Relaxed crystal structures

Li5OsO6 (C2/m), relaxed in r2SCAN:
{"group": "C2/m", "cell": {"a": 5.011, "b": 8.711, "c": 4.972, "beta": 109.56}, "sites": [["Li", "2a", 0, 0, 0], ["Li", "4g", 0, 0.3168, 0], ["Li", "4h", 0, 0.1705, 0.5], ["Os", "2d", 0, 0.5, 0.5], ["O", "4i", 0.2728, 0, 0.7253], ["O", "8j", 0.2328, 0.3453, 0.7371]]}

Li2TcO3 (C2/m), relaxed in r2SCAN:
{"group": "C2/m", "cell": {"a": 5.163, "b": 8.428, "c": 5.221, "beta": 109.63}, "sites": [["Tc", "4g", 0, 0.1504, 0], ["Li", "2b", 0, 0.5, 0], ["Li", "2c", 0, 0, 0.5], ["Li", "4h", 0, 0.6639, 0.5], ["O", "4i", 0.2519, 0, 0.2638], ["O", "8j", 0.2506, 0.327, 0.2236]]}

LiFeO2 (P41212), relaxed in r2SCAN:
{"group": "P4_12_12", "cell": {"a": 5.358, "c": 6.35}, "sites": [["Fe", "4a", 0.172, 0.172, 0], ["Li", "4a", 0.8174, 0.8174, 0], ["O", "8b", 0.3252, 0.302, 0.7614]]}

Li2TcO3 (R-3c), relaxed in r2SCAN:
{"group": "R-3c", "cell": {"a": 4.954, "c": 14.668}, "sites": [["Li", "12c", 0, 0, 0.1753], ["Tc", "6b", 0, 0, 0], ["O", "18e", 0.3506, 0, 0.25]]}

LiCoO2 (I-42d), relaxed in r2SCAN:
{"group": "I-42d", "cell": {"a": 4.359, "c": 8.969}, "sites": [["Co", "4a", 0, 0, 0], ["Li", "4b", 0, 0, 0.5], ["O", "8d", 0.2255, 0.25, 0.125]]}
